Relaxed structures: P-3m1 PtTe2(0001) on P-62m SrAs(10-10)

11 cells of PtTe2(0001) on 3 of SrAs(10-10), with [14-50] along [1-213]; the film is strained by +2.7% and −3.2% in the plane and +1.0% along its normal. The learned potential PET-MAD placed the film on the substrate, for up to three pairs of terminations. DFT then relaxed up to 6 Å on each side of the interface, with the rest of the substrate held and the rest of the film rigid, and the same atoms of each slab alone.

The interface (72 As, 33 Pt, 72 Sr and 66 Te atoms), relaxed in r2SCAN+rVV10:
243
Lattice="6.2422 8.2628 0 -12.4844 8.2628 0 0 0 56" pbc="T T F"
Sr -3.121 2.33 6.763
Sr -9.363 10.593 6.763
Sr -3.121 10.593 6.763
As -11.238 8.291 6.856
As -7.496 8.29 6.851
As -4.996 8.291 6.856
As -1.254 8.29 6.851
As 1.247 8.291 6.856
As 4.988 8.29 6.851
Sr -6.241 5.605 6.992
Sr 0.001 5.605 6.992
Sr -6.241 13.867 6.992
As -4.375 4.143 9.049
As -1.864 4.144 9.047
As 1.867 4.143 9.049
As -8.106 12.407 9.047
As -4.375 12.405 9.049
As -1.864 12.407 9.047
Sr -9.364 7.087 9.143
Sr -3.121 7.087 9.143
Sr 3.121 7.087 9.143
Sr -0.003 1.588 9.204
Sr -6.246 9.851 9.204
Sr -0.003 9.851 9.204
Sr -6.242 5.413 11.356
Sr 0 5.413 11.356
Sr -6.242 13.676 11.356
As -11.208 8.263 11.521
As -7.519 8.263 11.521
As -4.966 8.263 11.521
As -1.277 8.263 11.521
As 1.277 8.263 11.521
As 4.966 8.263 11.521
Sr -3.121 2.665 11.676
Sr -9.363 10.927 11.676
Sr -3.121 10.927 11.676
Sr -9.363 6.796 13.751
Sr -3.121 6.796 13.751
Sr 3.121 6.796 13.751
As -4.966 4.131 13.906
As -1.277 4.131 13.906
As 1.277 4.131 13.906
As -7.519 12.394 13.906
As -4.966 12.394 13.906
As -1.277 12.394 13.906
Sr 0 1.282 14.071
Sr -6.242 9.545 14.071
Sr 0 9.545 14.071
Sr -3.121 2.934 16.291
Sr -6.242 5.699 16.291
Sr 0 5.699 16.291
As -10.609 8.263 16.291
As -8.118 8.263 16.291
As -4.367 8.263 16.291
As -1.875 8.263 16.291
As 1.875 8.263 16.291
As 4.367 8.263 16.291
Sr -9.363 11.196 16.291
Sr -3.121 11.196 16.291
Sr -6.242 13.962 16.291
Sr 0 1.282 18.512
Sr -6.242 9.545 18.512
Sr 0 9.545 18.512
As -4.966 4.131 18.677
As -1.277 4.131 18.677
As 1.277 4.131 18.677
As -7.519 12.394 18.677
As -4.966 12.394 18.677
As -1.277 12.394 18.677
Sr -9.363 6.796 18.832
Sr -3.121 6.796 18.832
Sr 3.121 6.796 18.832
Sr -3.121 2.665 20.907
Sr -9.363 10.927 20.907
Sr -3.121 10.927 20.907
As -11.208 8.263 21.062
As -7.519 8.263 21.062
As -4.966 8.263 21.062
As -1.277 8.263 21.062
As 1.277 8.263 21.062
As 4.966 8.263 21.062
Sr -6.242 5.413 21.227
Sr 0 5.413 21.227
Sr -6.242 13.676 21.227
Sr 0 1.568 23.447
As -4.367 4.131 23.447
As -1.875 4.131 23.447
As 1.875 4.131 23.447
Sr -9.363 7.065 23.447
Sr -3.121 7.065 23.447
Sr 3.121 7.065 23.447
Sr -6.242 9.83 23.447
Sr 0 9.83 23.447
As -8.118 12.394 23.447
As -4.367 12.394 23.447
As -1.875 12.394 23.447
Sr -6.242 5.413 25.668
Sr 0 5.413 25.668
Sr -6.242 13.676 25.668
As -11.208 8.263 25.833
As -7.519 8.263 25.833
As -4.966 8.263 25.833
As -1.277 8.263 25.833
As 1.277 8.263 25.833
As 4.966 8.263 25.833
Sr -3.121 2.665 25.988
Sr -9.363 10.927 25.988
Sr -3.121 10.927 25.988
Sr -9.363 6.796 28.063
Sr -3.121 6.796 28.063
Sr 3.121 6.796 28.063
As -4.966 4.131 28.218
As -1.277 4.131 28.218
As 1.277 4.131 28.218
As -7.519 12.394 28.218
As -4.966 12.394 28.218
As -1.277 12.394 28.218
Sr 0 1.282 28.383
Sr -6.242 9.545 28.383
Sr 0 9.545 28.383
Sr -0.037 5.774 30.47
Sr -6.185 14.026 30.514
Sr -3.152 2.913 30.588
Sr -6.262 5.736 30.56
As -4.382 8.249 30.646
As -1.897 8.256 30.628
As 1.868 8.254 30.616
As 4.366 8.264 30.615
Sr -9.327 11.148 30.603
Sr -3.113 11.189 30.592
As -10.609 8.3 30.657
As -8.093 8.273 30.673
As -1.262 4.141 32.779
As 1.169 4.071 32.762
Sr 3.129 6.447 32.845
Sr -0.046 9.505 32.825
As -4.916 12.45 32.805
Sr -0.121 1.345 32.889
As -5.035 4.052 32.916
Sr -6.063 9.621 32.946
As -1.227 12.341 32.869
As -7.387 12.367 32.873
Sr -3.125 6.561 33.079
Sr -9.384 6.774 33.164
Te -2.214 2.821 35.582
Te 1.936 3.7 35.583
Te -0.936 6.774 35.613
Te -11.753 8.047 35.638
Te -5.022 5.899 35.686
Te -7.772 8.873 35.707
Te -3.823 9.573 35.73
Te -6.644 12.619 35.747
Te 2.984 7.496 35.829
Te -2.649 13.232 35.796
Te 0.184 10.35 35.905
Pt 0.107 2.132 36.914
Pt -2.723 5.133 36.967
Pt 1.257 5.886 37.07
Pt -9.523 7.314 37.088
Pt -8.369 11.129 37.139
Pt -7.259 14.882 37.13
Pt -5.56 8.097 37.175
Pt -1.57 8.851 37.207
Pt -4.41 11.816 37.219
Pt -0.426 12.611 37.192
Pt 2.398 9.653 37.256
Te -0.502 4.334 38.29
Te 3.487 5.088 38.429
Te -10.18 9.646 38.403
Te -5.014 14.083 38.448
Te -4.381 3.66 38.496
Te -7.32 6.604 38.492
Te -3.339 7.304 38.452
Te 4.692 8.936 38.482
Te 0.633 8.057 38.596
Te -6.143 10.356 38.586
Te -2.13 11.069 38.604
Te -2.296 2.837 41.103
Te 1.677 3.588 41.103
Te -5.133 5.842 41.103
Te -1.161 6.593 41.103
Te 2.812 7.344 41.103
Te -11.943 8.095 41.103
Te -7.97 8.846 41.103
Te -3.998 9.598 41.103
Te -0.026 10.349 41.103
Te -6.835 12.602 41.103
Te -2.863 13.353 41.103
Pt -0.056 2.083 42.477
Pt -2.893 5.088 42.477
Pt 1.079 5.839 42.477
Pt -9.703 7.341 42.477
Pt -5.731 8.092 42.477
Pt -1.759 8.844 42.477
Pt 2.214 9.595 42.477
Pt -8.568 11.097 42.477
Pt -4.596 11.848 42.477
Pt -0.624 12.6 42.477
Pt -7.433 14.853 42.477
Te -4.624 3.581 43.852
Te -0.652 4.332 43.852
Te 3.32 5.084 43.852
Te -7.462 6.586 43.852
Te -3.489 7.337 43.852
Te 0.483 8.088 43.852
Te 4.455 8.839 43.852
Te -10.299 9.591 43.852
Te -6.327 10.342 43.852
Te -2.354 11.093 43.852
Te -5.192 14.098 43.852
Te -2.482 2.816 46.514
Te 1.49 3.567 46.514
Te -5.319 5.821 46.514
Te -1.347 6.572 46.514
Te 2.625 7.323 46.514
Te -12.129 8.075 46.514
Te -8.157 8.826 46.514
Te -4.184 9.577 46.514
Te -0.212 10.328 46.514
Te -7.022 12.582 46.514
Te -3.049 13.333 46.514
Pt -0.251 2.06 47.881
Pt -3.088 5.065 47.881
Pt 0.884 5.816 47.881
Pt 4.856 6.567 47.881
Pt -9.898 7.318 47.881
Pt -5.926 8.069 47.881
Pt -1.953 8.82 47.881
Pt 2.019 9.572 47.881
Pt -8.763 11.074 47.881
Pt -4.791 11.825 47.881
Pt -0.818 12.576 47.881
Te -4.834 3.554 49.272
Te -0.861 4.305 49.272
Te 3.111 5.056 49.272
Te -7.671 6.559 49.272
Te -3.699 7.31 49.272
Te 0.274 8.061 49.272
Te 4.246 8.812 49.272
Te -10.508 9.563 49.272
Te -6.536 10.314 49.272
Te -2.564 11.066 49.272
Te -5.401 14.07 49.272

The strained slab of P-3m1 PtTe2(0001) alone (33 Pt and 66 Te atoms), relaxed in r2SCAN+rVV10:
99
Lattice="6.2422 8.2628 0 -12.4844 8.2628 0 0 0 26.88" pbc="T T F"
Te -2.111 2.876 6.68
Te 1.861 3.627 6.68
Te -4.948 5.881 6.68
Te -0.976 6.632 6.681
Te 2.996 7.383 6.68
Te -11.758 8.134 6.68
Te -7.786 8.885 6.681
Te -3.813 9.636 6.68
Te 0.159 10.387 6.68
Te -6.651 12.641 6.68
Te -2.679 13.392 6.681
Pt 0.12 2.116 8.071
Pt -2.718 5.12 8.071
Pt 1.255 5.871 8.071
Pt -9.528 7.374 8.071
Pt -5.555 8.125 8.071
Pt -1.583 8.876 8.071
Pt 2.39 9.628 8.071
Pt -8.393 11.13 8.071
Pt -4.421 11.88 8.071
Pt -0.448 12.632 8.071
Pt -7.258 14.885 8.071
Te -4.457 3.61 9.419
Te -0.484 4.362 9.419
Te 3.488 5.112 9.419
Te -7.294 6.615 9.418
Te -3.322 7.365 9.419
Te 0.65 8.117 9.418
Te 4.623 8.868 9.418
Te -10.131 9.62 9.419
Te -6.16 10.37 9.419
Te -2.187 11.122 9.419
Te -5.025 14.126 9.419
Te -2.314 2.857 12.068
Te 1.658 3.608 12.068
Te -5.152 5.862 12.068
Te -1.18 6.613 12.068
Te 2.793 7.364 12.068
Te -11.962 8.115 12.068
Te -7.989 8.866 12.068
Te -4.017 9.617 12.068
Te -0.045 10.369 12.068
Te -6.854 12.622 12.068
Te -2.882 13.373 12.068
Pt -0.075 2.103 13.442
Pt -2.912 5.108 13.442
Pt 1.06 5.859 13.442
Pt -9.722 7.361 13.442
Pt -5.75 8.112 13.442
Pt -1.777 8.864 13.442
Pt 2.195 9.615 13.442
Pt -8.587 11.117 13.442
Pt -4.615 11.868 13.442
Pt -0.642 12.619 13.442
Pt -7.452 14.873 13.442
Te -4.643 3.601 14.817
Te -0.671 4.352 14.817
Te 3.302 5.104 14.817
Te -7.48 6.606 14.817
Te -3.508 7.357 14.817
Te 0.464 8.108 14.817
Te 4.437 8.859 14.817
Te -10.318 9.611 14.817
Te -6.345 10.362 14.817
Te -2.373 11.113 14.817
Te -5.21 14.118 14.817
Te -2.501 2.836 17.48
Te 1.472 3.587 17.48
Te -5.338 5.841 17.48
Te -1.366 6.592 17.48
Te 2.607 7.343 17.48
Te -12.148 8.094 17.48
Te -8.175 8.846 17.48
Te -4.203 9.597 17.48
Te -0.231 10.348 17.48
Te -7.04 12.601 17.48
Te -3.068 13.353 17.48
Pt -0.27 2.08 18.847
Pt -3.107 5.085 18.847
Pt 0.865 5.836 18.847
Pt 4.838 6.587 18.847
Pt -9.917 7.338 18.847
Pt -5.944 8.089 18.847
Pt -1.972 8.84 18.847
Pt 2 9.591 18.847
Pt -8.782 11.094 18.847
Pt -4.809 11.845 18.847
Pt -0.837 12.596 18.847
Te -4.853 3.574 20.237
Te -0.88 4.325 20.237
Te 3.092 5.076 20.237
Te -7.69 6.578 20.237
Te -3.717 7.33 20.237
Te 0.255 8.081 20.237
Te 4.227 8.832 20.237
Te -10.527 9.583 20.237
Te -6.555 10.334 20.237
Te -2.583 11.085 20.237
Te -5.42 14.09 20.237
